Relaxed point defects in GeSi7 (Pmn21)

Each is one defect in a periodic cell, named by the atoms that it adds and removes. Nearby atoms may have rearranged, and its site needn't be the most stable one. Unless it was free, the lattice is the bulk crystal's, which may come from another functional.

One Ge vacancy (Ge7Si56, charge +2), loosely relaxed in r2SCAN:
63
Lattice="7.698 6.6668 -6.3693 7.698 -6.6668 -6.3693 -7.698 6.6668 -6.3693" pbc="T T T"
Si 7.699 5.558 -16.697
Si 5.77 4.435 -15.94
Si 9.628 4.434 -15.939
Si 7.699 1.154 -13.556
Si 5.72 4.405 -13.584
Si 9.679 4.406 -13.584
Si 1.916 4.463 -13.574
Si 1.926 11.062 -13.577
Si 3.816 1.126 -13.524
Si 11.584 1.13 -13.523
Si 3.872 7.787 -13.523
Si 5.755 2.218 -12.737
Si 9.643 2.218 -12.736
Si 1.879 2.257 -12.734
Si 3.822 5.576 -12.728
Ge 7.699 5.565 -12.744
Si 1.916 8.831 -12.736
Ge 0.001 12.204 -12.737
Si 3.845 -1.138 -10.379
Si 7.699 -1.105 -10.363
Si 11.553 -1.137 -10.38
Si -1.885 2.214 -10.383
Si 1.887 2.215 -10.382
Si 5.792 2.228 -10.375
Si 9.604 2.229 -10.374
Si 3.875 5.533 -10.376
Si -1.923 8.902 -10.383
Si 1.923 8.902 -10.382
Si 7.697 5.558 -10.336
Si -0.001 5.566 -10.059
Si 5.783 -2.219 -9.56
Si 9.616 -2.219 -9.562
Si 0.001 1.107 -9.551
Ge 3.841 1.112 -9.56
Si 7.698 1.102 -9.56
Ge 11.556 1.113 -9.561
Si -1.973 4.411 -9.585
Si 1.972 4.413 -9.584
Si 5.784 4.43 -9.567
Si 9.611 4.431 -9.567
Si 0 7.843 -9.574
Ge 3.865 7.782 -9.549
Si 7.7 -5.541 -7.208
Si 5.793 -2.196 -7.201
Si 3.825 1.12 -7.153
Si 7.696 1.074 -7.202
Si 0 1.161 -7.197
Si 5.774 4.396 -7.207
Si -1.951 4.462 -7.193
Si 1.953 4.464 -7.192
Si 5.823 -4.407 -6.366
Si 3.878 -1.091 -6.359
Si -1.916 2.246 -6.37
Si 1.916 2.246 -6.37
Si 5.78 2.165 -6.367
Si -3.889 5.544 -6.376
Si 3.891 5.546 -6.376
Ge 0 5.577 -6.387
Si 3.823 -1.135 -4.006
Si -1.884 2.234 -4.007
Si 1.884 2.233 -4.007
Si 0 1.107 -3.194
Ge 3.834 1.116 -3.18

One Ge vacancy (Ge7Si56, charge -2), loosely relaxed in r2SCAN:
63
Lattice="7.698 6.6668 -6.3693 7.698 -6.6668 -6.3693 -7.698 6.6668 -6.3693" pbc="T T T"
Si 7.697 5.561 -16.676
Si 5.763 4.423 -15.923
Si 9.633 4.425 -15.922
Ge 3.85 7.773 -15.919
Si 7.698 1.142 -13.608
Si 5.631 4.435 -13.555
Si 9.768 4.432 -13.555
Si 1.975 11.079 -13.561
Si 11.568 1.135 -13.511
Si 3.819 1.155 -13.51
Si 1.347 4.528 -13.492
Si 3.815 7.76 -13.494
Si 1.853 2.298 -12.75
Si 1.867 8.875 -12.775
Si 5.769 2.235 -12.749
Si 9.626 2.232 -12.75
Si 3.58 5.54 -12.743
Ge 7.698 5.572 -12.746
Ge 0.001 12.173 -12.737
Si -0.001 5.538 -10.627
Si 7.695 -1.05 -10.374
Si 5.81 2.237 -10.379
Si 9.59 2.236 -10.381
Si -1.897 2.251 -10.375
Si 1.898 2.255 -10.376
Si 3.802 5.523 -10.38
Si -1.87 8.893 -10.398
Si 1.875 8.897 -10.398
Si 3.884 -1.163 -10.342
Si 11.509 -1.165 -10.338
Si 7.698 5.554 -10.327
Si 0.002 1.132 -9.557
Ge 3.85 1.107 -9.551
Si 5.748 4.442 -9.568
Si 9.649 4.443 -9.57
Si -1.855 4.467 -9.571
Si 1.856 4.469 -9.569
Si 0.004 7.691 -9.615
Ge 3.841 7.788 -9.562
Si 5.845 -2.225 -9.499
Si 9.546 -2.217 -9.49
Si 7.702 1.149 -9.508
Si 7.699 -5.583 -7.169
Si 0.004 1.168 -7.188
Si -1.961 4.438 -7.205
Si 1.962 4.433 -7.204
Si 5.731 4.395 -7.189
Si 6.321 -2.185 -7.131
Si 7.723 0.898 -7.14
Si 3.894 1.09 -7.125
Si 5.829 -4.398 -6.381
Si 4.117 -1.13 -6.373
Si -1.942 2.233 -6.36
Si 1.95 2.231 -6.358
Si 5.852 2.185 -6.405
Si -3.843 5.581 -6.36
Ge 0 5.56 -6.391
Si 3.846 5.564 -6.358
Si 3.896 -1.143 -4.01
Si -1.883 2.25 -3.988
Si 1.884 2.257 -3.983
Si 0.001 1.099 -3.174
Ge 3.857 1.124 -3.192

One Ge vacancy (Ge7Si56, charge +1, atomic moments summing to 0.4 μB), loosely relaxed in r2SCAN:
63
Lattice="7.698 6.6668 -6.3693 7.698 -6.6668 -6.3693 -7.698 6.6668 -6.3693" pbc="T T T"
Si 7.699 5.56 -16.684
Si 5.769 4.429 -15.93
Si 9.629 4.429 -15.929
Ge 3.862 7.783 -15.928
Si 7.7 1.148 -13.571
Si 5.706 4.406 -13.57
Si 9.692 4.407 -13.57
Si 1.808 4.523 -13.568
Si 1.925 11.048 -13.566
Si 3.807 1.132 -13.523
Si 11.593 1.134 -13.523
Si 3.869 7.783 -13.517
Si 5.761 2.208 -12.736
Si 9.637 2.209 -12.736
Si 1.872 2.288 -12.739
Si 3.786 5.568 -12.728
Ge 7.698 5.565 -12.736
Si 1.893 8.802 -12.74
Ge 0.002 12.202 -12.727
Si 3.848 -1.142 -10.37
Si 7.699 -1.104 -10.376
Si 11.55 -1.142 -10.372
Si -1.888 2.24 -10.382
Si 1.889 2.24 -10.381
Si 5.799 2.222 -10.37
Si 9.597 2.223 -10.37
Si 3.859 5.522 -10.371
Si -1.902 8.897 -10.383
Si 1.902 8.898 -10.383
Si -0.001 5.57 -10.311
Si 7.698 5.558 -10.325
Si 5.789 -2.213 -9.552
Si 9.609 -2.213 -9.554
Si 0 1.12 -9.554
Ge 3.836 1.116 -9.559
Si -1.934 4.441 -9.569
Si 1.934 4.442 -9.569
Si 5.779 4.426 -9.56
Si 9.618 4.427 -9.56
Si 0 7.802 -9.567
Ge 3.858 7.784 -9.555
Si 7.698 1.095 -9.548
Si 7.699 -5.537 -7.198
Si 5.898 -2.138 -7.197
Si 7.696 0.954 -7.193
Si 0 1.163 -7.194
Si 5.776 4.381 -7.196
Si -1.956 4.462 -7.198
Si 1.958 4.462 -7.198
Si 3.828 1.116 -7.147
Si 5.83 -4.376 -6.37
Si 3.915 -1.098 -6.359
Si 5.803 2.137 -6.371
Si -1.92 2.254 -6.364
Si 1.919 2.254 -6.365
Si -3.888 5.542 -6.369
Si 3.89 5.543 -6.369
Ge 0.001 5.571 -6.395
Si 3.839 -1.145 -4.002
Si -1.887 2.243 -3.999
Si 1.887 2.243 -3.999
Si 0 1.112 -3.187
Ge 3.84 1.117 -3.186

One Ge vacancy (Ge7Si56, charge -1, atomic moments summing to 0.4 μB), loosely relaxed in r2SCAN:
63
Lattice="7.698 6.6668 -6.3693 7.698 -6.6668 -6.3693 -7.698 6.6668 -6.3693" pbc="T T T"
Si 7.698 5.555 -16.671
Si 5.759 4.429 -15.914
Si 9.638 4.43 -15.914
Ge 3.859 7.781 -15.916
Si 7.699 1.166 -13.584
Si 1.466 4.466 -13.552
Si 1.965 11.08 -13.564
Si 3.825 1.138 -13.511
Si 11.569 1.131 -13.51
Si 5.638 4.432 -13.549
Si 9.758 4.432 -13.549
Si 3.831 7.751 -13.495
Si 5.765 2.234 -12.737
Si 9.633 2.233 -12.737
Si 1.864 2.261 -12.748
Si 3.608 5.532 -12.741
Ge 7.698 5.562 -12.746
Si 1.912 8.877 -12.736
Ge 0.002 12.171 -12.727
Si 0.01 5.597 -10.553
Si 3.869 -1.153 -10.354
Si 7.697 -1.091 -10.375
Si 5.801 2.232 -10.37
Si 9.597 2.231 -10.37
Si -1.887 2.265 -10.375
Si 1.889 2.264 -10.373
Si 3.803 5.517 -10.376
Si -1.874 8.898 -10.37
Si 1.877 8.9 -10.369
Si 11.525 -1.154 -10.349
Si 7.7 5.55 -10.327
Si 0.001 1.124 -9.562
Si 5.755 4.44 -9.568
Si 9.647 4.44 -9.57
Si -1.839 4.484 -9.577
Si 1.849 4.481 -9.569
Si 0.002 7.726 -9.573
Ge -3.842 7.783 -9.557
Ge 3.843 7.781 -9.556
Si 5.814 -2.24 -9.541
Si 9.577 -2.236 -9.528
Ge 3.843 1.114 -9.547
Si 7.699 1.117 -9.535
Si 7.699 -5.588 -7.174
Si 6.209 -2.217 -7.202
Si 7.703 1.108 -7.172
Si 0.001 1.153 -7.197
Si -1.958 4.434 -7.21
Si 1.96 4.431 -7.205
Si 5.736 4.411 -7.192
Si 3.87 1.084 -7.126
Si 5.83 -4.413 -6.381
Si 4.089 -1.135 -6.374
Si -1.932 2.225 -6.369
Si 1.933 2.224 -6.365
Si 5.792 2.207 -6.368
Si -3.849 5.565 -6.365
Ge 0 5.569 -6.4
Si 3.849 5.559 -6.36
Si 3.901 -1.149 -4.009
Si -1.886 2.232 -4.001
Si 1.887 2.236 -3.997
Si 0.001 1.097 -3.177

One Si vacancy (Ge8Si55, charge +2), loosely relaxed in r2SCAN:
63
Lattice="7.698 6.6668 -6.3693 7.698 -6.6668 -6.3693 -7.698 6.6668 -6.3693" pbc="T T T"
Si 7.747 5.605 -16.698
Si 9.624 4.42 -15.912
Si 5.807 4.463 -15.917
Ge 3.878 7.755 -15.905
Si 7.714 1.139 -13.551
Si 5.759 4.438 -13.567
Si 9.654 4.416 -13.556
Si 1.954 11.087 -13.566
Si 3.918 1.07 -13.491
Si 11.545 1.097 -13.498
Si 1.957 4.501 -13.549
Si 3.854 7.766 -13.5
Si 1.944 2.225 -13.09
Si 5.806 2.244 -12.737
Si 9.629 2.224 -12.731
Si 3.876 5.551 -12.727
Ge 7.711 5.552 -12.744
Si 1.925 8.89 -12.743
Ge 0.011 12.203 -12.73
Si 11.569 -1.156 -10.382
Si 3.797 -1.101 -10.377
Si 9.584 2.247 -10.371
Si -1.832 2.256 -10.379
Si 5.748 2.258 -10.381
Si 3.833 5.453 -10.373
Si -1.859 8.903 -10.378
Si 1.893 8.88 -10.381
Si 7.678 -1.113 -10.331
Si 0.023 5.491 -10.327
Si 7.702 5.578 -10.337
Si 9.622 -2.213 -9.56
Ge 3.682 1.205 -9.568
Si 9.621 4.454 -9.553
Si 5.736 -2.191 -9.546
Si 7.661 1.095 -9.532
Si 0.116 1.176 -9.536
Si 1.933 4.33 -9.538
Si -1.939 4.451 -9.549
Si 5.792 4.452 -9.548
Si 0.025 7.749 -9.542
Ge 3.821 7.745 -9.537
Si 7.649 -5.553 -7.181
Si 5.734 -2.228 -7.195
Si 7.694 1.14 -7.178
Si 0.015 1.155 -7.181
Si -1.959 4.43 -7.188
Si 1.953 4.419 -7.187
Si 5.755 4.432 -7.187
Si 3.826 1.12 -7.144
Si 5.76 -4.423 -6.365
Si 3.838 -1.116 -6.38
Ge 7.674 -1.109 -6.357
Si -1.927 2.234 -6.373
Si 5.774 2.233 -6.375
Si -3.857 5.524 -6.362
Si 3.86 5.541 -6.374
Ge -0.01 5.552 -6.371
Si 1.921 2.234 -6.324
Si 3.843 -1.139 -4.018
Si -1.941 2.245 -4.007
Si 1.89 2.254 -3.979
Si -0.014 1.144 -3.195
Ge 3.848 1.132 -3.195

One Si vacancy (Ge8Si55, charge -2), loosely relaxed in r2SCAN:
63
Lattice="7.698 6.6668 -6.3693 7.698 -6.6668 -6.3693 -7.698 6.6668 -6.3693" pbc="T T T"
Si 7.848 5.821 -16.696
Si 9.652 4.473 -15.944
Si 5.883 4.558 -15.936
Ge 3.944 7.764 -15.929
Si 5.75 4.436 -13.566
Si 9.65 4.44 -13.57
Si 1.954 11.107 -13.557
Si 7.682 1.131 -13.548
Si 11.538 1.089 -13.516
Si 1.922 4.338 -13.535
Si 3.869 7.733 -13.502
Si 3.758 1.16 -13.448
Ge 7.7 5.619 -12.795
Si 1.942 8.891 -12.752
Si 5.756 2.225 -12.728
Si 9.617 2.231 -12.745
Si 3.815 5.49 -12.734
Ge 0.009 12.258 -12.739
Si 1.859 2.221 -12.473
Si 11.574 -1.168 -10.382
Si 5.748 2.183 -10.352
Si 9.639 2.228 -10.37
Si -1.749 2.277 -10.382
Si 3.675 5.273 -10.369
Si 7.652 5.565 -10.356
Si 1.899 8.901 -10.378
Si -1.85 8.965 -10.362
Si 3.897 -1.105 -10.345
Si 7.708 -1.142 -10.317
Si -0.023 5.526 -10.313
Si 0.471 1.627 -9.688
Si 5.762 -2.282 -9.556
Si 7.693 1.099 -9.557
Ge 3.587 1.198 -9.611
Si 1.67 4.005 -9.588
Si 5.724 4.402 -9.572
Si 9.585 4.447 -9.562
Si -1.993 4.468 -9.569
Ge 3.792 7.64 -9.573
Si 9.635 -2.239 -9.534
Ge -3.843 7.834 -9.509
Si 0.01 7.775 -9.55
Si 0.063 1.23 -7.3
Si 7.735 -5.484 -7.204
Si 5.736 -2.247 -7.188
Si 3.875 1.093 -7.178
Si 7.704 1.144 -7.188
Si -1.985 4.439 -7.195
Si 1.925 4.383 -7.233
Si 5.749 4.433 -7.191
Si 5.781 -4.449 -6.383
Si 3.847 -1.105 -6.368
Ge 7.698 -1.117 -6.369
Si -1.894 2.219 -6.398
Si 5.778 2.228 -6.363
Ge 0 5.528 -6.37
Si 3.823 5.524 -6.397
Si -3.852 5.579 -6.351
Si 1.972 2.215 -6.33
Si 3.806 -1.097 -4.004
Si -1.918 2.159 -4.02
Si 1.898 2.24 -3.992
Si -0.002 1.104 -3.191

One Si vacancy (Ge8Si55, charge -4), loosely relaxed in r2SCAN:
63
Lattice="7.698 6.6668 -6.3693 7.698 -6.6668 -6.3693 -7.698 6.6668 -6.3693" pbc="T T T"
Si 7.591 5.847 -16.601
Si 9.532 4.491 -15.961
Ge 4.026 7.857 -16.012
Si 5.76 4.477 -15.948
Si 1.952 4.433 -13.573
Si 5.736 4.434 -13.575
Si 9.632 4.431 -13.589
Si 3.85 7.766 -13.552
Si 1.929 11.098 -13.556
Si 3.858 1.101 -13.491
Si 7.721 1.163 -13.55
Si 11.65 1.156 -13.388
Ge 7.685 5.653 -12.819
Si 5.79 2.235 -12.736
Si 9.633 2.246 -12.707
Si 1.907 2.251 -12.75
Si 3.844 5.561 -12.736
Si 1.937 8.891 -12.74
Ge -0.008 12.236 -12.68
Si 3.791 -1.152 -10.37
Si 5.668 2.205 -10.368
Si 1.475 2.35 -10.428
Si 3.881 5.527 -10.355
Si 7.712 5.559 -10.37
Si -1.938 8.938 -10.373
Si 1.911 8.954 -10.362
Si 7.682 -1.134 -10.307
Si 11.518 -1.12 -10.349
Si 9.538 2.215 -10.341
Si 0.008 5.623 -10.3
Si -0.954 1.901 -10.149
Si 9.639 -2.274 -9.57
Ge 3.58 1.14 -9.594
Si -1.739 4.207 -9.579
Si 5.804 4.41 -9.566
Si 9.621 4.409 -9.562
Si 1.929 4.48 -9.57
Ge -3.834 7.667 -9.564
Si -0.012 7.859 -9.563
Si 5.732 -2.223 -9.533
Si 7.612 1.108 -9.549
Ge 3.865 7.798 -9.492
Si -0.07 1.214 -7.45
Si 7.724 -5.523 -7.241
Si 5.749 -2.306 -7.154
Si 7.676 1.164 -7.182
Si -1.951 4.404 -7.213
Si 1.962 4.419 -7.192
Si 5.748 4.448 -7.194
Si 3.797 1.095 -7.145
Si 3.85 -1.15 -6.378
Ge 7.686 -1.101 -6.367
Si -1.92 2.217 -6.363
Si 1.836 2.195 -6.407
Si 5.734 2.244 -6.382
Si -3.849 5.534 -6.383
Ge -0.007 5.547 -6.373
Si 3.844 5.56 -6.356
Si 5.936 -4.456 -6.169
Si 3.943 -1.318 -3.995
Si 1.894 2.179 -4.031
Si -1.913 2.264 -4.009
Si -0.021 1.114 -3.216

One Si vacancy (Ge8Si55, charge +1, atomic moments summing to 0.4 μB), loosely relaxed in r2SCAN:
63
Lattice="7.698 6.6668 -6.3693 7.698 -6.6668 -6.3693 -7.698 6.6668 -6.3693" pbc="T T T"
Si 7.754 5.625 -16.703
Si 9.626 4.426 -15.923
Si 5.816 4.467 -15.922
Ge 3.886 7.753 -15.92
Si 7.706 1.135 -13.56
Si 1.956 4.44 -13.552
Si 5.756 4.437 -13.566
Si 9.654 4.421 -13.564
Si 1.953 11.099 -13.565
Si 3.865 1.104 -13.499
Si 11.542 1.092 -13.508
Si 3.856 7.762 -13.511
Si 1.933 2.229 -12.761
Si 1.926 8.893 -12.756
Si 5.787 2.233 -12.746
Si 9.623 2.225 -12.741
Si 3.856 5.543 -12.739
Ge 7.709 5.56 -12.749
Ge 0.005 12.228 -12.739
Si 11.561 -1.167 -10.384
Si 3.796 -1.083 -10.381
Si 9.585 2.25 -10.379
Si -1.815 2.254 -10.388
Si 5.732 2.254 -10.387
Si 3.82 5.433 -10.382
Si -1.862 8.897 -10.38
Si 1.896 8.88 -10.391
Si 7.688 -1.12 -10.333
Si 0.037 5.474 -10.336
Si 7.701 5.591 -10.34
Ge 3.626 1.24 -9.575
Si -1.936 4.45 -9.558
Si 5.791 4.451 -9.557
Si 9.622 4.459 -9.557
Si 0.029 7.74 -9.553
Ge 3.822 7.733 -9.551
Si 5.732 -2.189 -9.549
Si 9.623 -2.222 -9.546
Si 7.656 1.096 -9.543
Si 0.17 1.213 -9.541
Si 1.932 4.251 -9.548
Ge -3.845 7.802 -9.546
Si 7.693 -5.517 -7.181
Si 5.735 -2.229 -7.193
Si 3.827 1.121 -7.155
Si 7.692 1.138 -7.185
Si 0.018 1.161 -7.188
Si -1.964 4.435 -7.193
Si 1.954 4.408 -7.195
Si 5.758 4.432 -7.192
Si 5.766 -4.435 -6.377
Si 3.84 -1.109 -6.383
Ge 7.694 -1.115 -6.369
Si -1.926 2.234 -6.378
Si 5.77 2.23 -6.38
Si -3.855 5.549 -6.368
Ge -0.003 5.545 -6.377
Si 3.854 5.534 -6.38
Si 1.925 2.23 -6.316
Si 3.848 -1.124 -4.019
Si -1.933 2.24 -4.01
Si 1.895 2.25 -3.975
Si -0.009 1.149 -3.18

One Si vacancy (Ge8Si55, charge -1, atomic moments summing to 0.5 μB), loosely relaxed in r2SCAN:
63
Lattice="7.698 6.6668 -6.3693 7.698 -6.6668 -6.3693 -7.698 6.6668 -6.3693" pbc="T T T"
Si 7.828 5.799 -16.696
Si 9.631 4.461 -15.948
Si 5.871 4.556 -15.937
Ge 3.931 7.758 -15.919
Si 7.682 1.142 -13.558
Si 5.75 4.441 -13.572
Si 9.639 4.434 -13.579
Si 1.939 11.11 -13.563
Si 3.764 1.15 -13.473
Si 11.541 1.094 -13.515
Si 1.925 4.326 -13.527
Si 3.862 7.728 -13.496
Ge 7.697 5.614 -12.793
Si 1.937 8.893 -12.755
Si 5.748 2.228 -12.749
Si 9.616 2.23 -12.749
Ge 0.007 5.537 -12.729
Si 3.812 5.485 -12.734
Ge 0.004 12.27 -12.735
Si 1.867 2.191 -12.502
Si 11.562 -1.169 -10.38
Si 3.857 -1.132 -10.384
Si 5.765 2.225 -10.379
Si 9.632 2.24 -10.379
Si -1.773 2.273 -10.393
Si 3.702 5.294 -10.37
Si 7.66 5.588 -10.361
Si 1.894 8.892 -10.382
Si -1.858 8.956 -10.368
Si 7.699 -1.128 -10.316
Si -0.007 5.502 -10.309
Si 0.448 1.591 -9.667
Si 5.756 -2.26 -9.56
Ge 3.713 1.15 -9.56
Si 7.696 1.104 -9.552
Si 5.745 4.427 -9.564
Si -1.981 4.463 -9.569
Si 9.588 4.458 -9.566
Ge 3.79 7.649 -9.568
Si 0.011 7.766 -9.558
Si 9.626 -2.233 -9.525
Si 1.726 4.038 -9.526
Ge -3.838 7.817 -9.524
Si 0.055 1.222 -7.283
Si 7.737 -5.482 -7.217
Si 5.743 -2.242 -7.196
Si 7.704 1.132 -7.185
Si -1.978 4.434 -7.196
Si 1.928 4.406 -7.19
Si 5.76 4.433 -7.186
Si 3.855 1.1 -7.137
Si 5.786 -4.447 -6.392
Si 3.842 -1.123 -6.382
Si -1.905 2.219 -6.402
Si 5.782 2.229 -6.369
Ge -0.011 5.546 -6.365
Si 3.837 5.533 -6.39
Si -3.859 5.572 -6.381
Si 1.946 2.229 -6.313
Si 3.814 -1.111 -4.018
Si -1.937 2.171 -4.027
Si 1.899 2.245 -3.977
Si -0.012 1.124 -3.195

One interstitial Ge atom (Ge9Si56, charge +2), relaxed in r2SCAN:
65
Lattice="7.698 6.6668 -6.3693 7.698 -6.6668 -6.3693 -7.698 6.6668 -6.3693" pbc="T T T"
Si 7.693 5.552 -16.674
Si 5.766 4.431 -15.92
Si 9.613 4.444 -15.899
Ge 3.849 7.785 -15.914
Si 7.768 1.11 -13.559
Si 3.85 1.065 -13.503
Si 11.546 1.111 -13.47
Si 1.926 4.437 -13.549
Si 5.774 4.437 -13.549
Si 9.658 4.426 -13.54
Si 3.849 7.846 -13.513
Si 1.948 11.096 -13.543
Si 1.861 2.184 -12.752
Si 3.852 5.622 -12.754
Si 5.837 2.186 -12.749
Si 9.633 2.236 -12.711
Ge -0.02 5.558 -12.713
Ge 7.72 5.558 -12.713
Si 1.915 8.91 -12.714
Ge -0.003 12.205 -12.719
Ge 3.841 3.331 -11.516
Si 3.85 -1.18 -10.361
Si 11.549 -1.142 -10.352
Si -1.905 2.248 -10.354
Si 9.603 2.248 -10.352
Si -1.895 8.896 -10.35
Si 1.882 8.923 -10.36
Si 7.706 -1.115 -10.305
Si 1.834 2.202 -10.323
Si 5.864 2.204 -10.324
Si -0.019 5.568 -10.313
Si 3.852 5.61 -10.309
Si 7.72 5.568 -10.312
Si 9.633 -2.235 -9.552
Ge -3.848 7.773 -9.552
Si 5.786 -2.224 -9.53
Si -0.067 1.086 -9.509
Ge 3.849 1.062 -9.509
Si 7.763 1.087 -9.509
Si -1.926 4.442 -9.533
Si 9.628 4.443 -9.533
Si 1.898 4.458 -9.52
Si 5.805 4.457 -9.519
Si 0.008 7.785 -9.545
Ge 3.85 7.873 -9.499
Si 7.627 -5.559 -7.191
Si 5.74 -2.242 -7.171
Si -0.006 1.144 -7.156
Si 7.705 1.144 -7.156
Si -1.946 4.429 -7.174
Si 3.849 1.096 -7.092
Si 1.964 4.417 -7.15
Si 5.737 4.416 -7.149
Ge 0.005 5.541 -6.351
Si 3.851 5.55 -6.351
Si 5.763 -4.432 -6.343
Si 3.85 -1.13 -6.35
Si -1.914 2.243 -6.345
Si 1.926 2.218 -6.348
Si 5.773 2.216 -6.348
Si -3.848 5.522 -6.346
Si 3.852 -1.153 -3.982
Si 1.898 2.23 -3.98
Si -1.88 2.256 -3.991
Si -0.005 1.119 -3.176

One interstitial Ge atom (Ge9Si56, charge -2), loosely relaxed in r2SCAN:
65
Lattice="7.698 6.6668 -6.3693 7.698 -6.6668 -6.3693 -7.698 6.6668 -6.3693" pbc="T T T"
Si 7.659 5.556 -16.706
Si 5.746 4.417 -15.964
Si 9.566 4.406 -15.928
Ge 3.868 7.779 -15.93
Si 7.714 1.122 -13.615
Si 1.946 4.385 -13.554
Si 5.727 4.433 -13.614
Si 9.62 4.389 -13.558
Si 1.942 11.081 -13.571
Si 3.85 1.099 -13.503
Si 11.526 1.11 -13.52
Si 3.833 7.75 -13.515
Si 5.818 2.243 -12.811
Si 1.91 8.892 -12.754
Si 1.919 2.197 -12.705
Si 9.59 2.202 -12.717
Si 3.832 5.523 -12.74
Ge 7.677 5.548 -12.738
Ge 4.373 2.816 -10.843
Si 6.997 2.773 -10.806
Si 3.812 -1.215 -10.377
Si 11.534 -1.151 -10.394
Si 9.607 2.205 -10.354
Si -1.937 2.251 -10.384
Si 3.818 5.528 -10.368
Si -1.917 8.876 -10.375
Si 1.848 8.907 -10.396
Si 7.679 -1.142 -10.328
Si 1.741 2.191 -10.342
Si -0.023 5.529 -10.322
Si 7.706 5.604 -10.315
Si 5.751 -2.255 -9.56
Si 9.628 -2.242 -9.555
Si -1.955 4.429 -9.555
Si 1.9 4.399 -9.562
Si 9.608 4.406 -9.562
Si -0.007 7.752 -9.598
Ge 3.813 7.805 -9.567
Ge 3.663 0.99 -9.48
Si 7.744 1.049 -9.513
Si -0.127 1.105 -9.545
Si 5.776 4.488 -9.545
Si 7.678 -5.509 -7.199
Si 5.721 -2.27 -7.202
Si -0.037 1.14 -7.187
Si 7.684 1.124 -7.171
Si -1.98 4.403 -7.191
Si 1.935 4.4 -7.2
Si 5.719 4.376 -7.196
Si 3.8 1.067 -7.103
Si 5.754 -4.457 -6.379
Si 3.822 -1.165 -6.373
Ge 7.68 -1.149 -6.378
Si -1.953 2.217 -6.366
Si 1.888 2.22 -6.365
Si 5.747 2.187 -6.376
Si -3.866 5.535 -6.375
Ge -0.018 5.538 -6.384
Si 3.83 5.535 -6.406
Ge 7.672 5.547 -6.399
Si 3.821 -1.185 -4.002
Si -1.916 2.239 -4.008
Si 1.88 2.253 -4.007
Ge 3.809 1.078 -3.195
Si -0.014 1.166 -3.188

One interstitial Ge atom (Ge9Si56, charge -4), loosely relaxed in r2SCAN:
65
Lattice="7.698 6.6668 -6.3693 7.698 -6.6668 -6.3693 -7.698 6.6668 -6.3693" pbc="T T T"
Si 7.662 5.597 -16.687
Si 5.733 4.494 -15.916
Si 9.575 4.466 -15.901
Si 7.647 1.186 -13.561
Si 1.93 4.436 -13.583
Si 5.709 4.458 -13.558
Si 3.795 1.142 -13.473
Si 11.498 1.14 -13.504
Si 9.609 4.414 -13.526
Si 3.818 7.781 -13.523
Si 1.943 11.107 -13.546
Si 9.563 2.226 -12.683
Si 1.836 2.259 -12.749
Si 5.716 2.285 -12.695
Si 3.811 5.559 -12.737
Ge 7.671 5.579 -12.708
Si 1.9 8.913 -12.739
Si 7.008 2.826 -10.776
Ge 4.173 2.593 -10.593
Si 11.531 -1.091 -10.381
Si -1.897 2.251 -10.366
Si 1.771 2.309 -10.416
Si 3.802 5.513 -10.366
Si 1.858 8.949 -10.365
Si 3.849 -1.205 -10.339
Si 7.65 -1.158 -10.317
Si 9.479 2.201 -10.322
Si -0.054 5.618 -10.313
Si 7.716 5.595 -10.282
Si -1.927 8.954 -10.307
Si 5.747 -2.345 -9.57
Si 9.63 -2.205 -9.577
Si -0.036 1.15 -9.555
Ge 11.529 1.185 -9.575
Si 5.732 4.444 -9.555
Si 1.838 4.479 -9.58
Ge 3.797 7.783 -9.557
Si -1.945 4.445 -9.541
Si 9.613 4.407 -9.538
Si -0.025 7.827 -9.55
Si 7.423 1.004 -9.45
Ge 4.795 0.7 -9.235
Si 7.654 -5.491 -7.227
Si 5.707 -2.258 -7.2
Si -0.039 1.166 -7.199
Si -1.994 4.435 -7.174
Si 1.923 4.432 -7.214
Si 5.702 4.396 -7.196
Si 3.856 1.049 -7.08
Si 7.643 1.168 -7.136
Si 5.745 -4.444 -6.364
Ge 7.659 -1.113 -6.374
Si -1.963 2.228 -6.376
Si 1.903 2.23 -6.417
Ge -0.027 5.572 -6.376
Si 3.821 5.563 -6.397
Ge 7.661 5.57 -6.39
Si 3.822 -1.162 -6.324
Si 5.728 2.23 -6.286
Si -3.877 5.574 -6.34
Si 3.819 -1.181 -3.961
Si -1.909 2.164 -4.018
Si 1.892 2.275 -4.034
Si 0.018 1.148 -3.208
Ge 3.815 1.1 -3.167
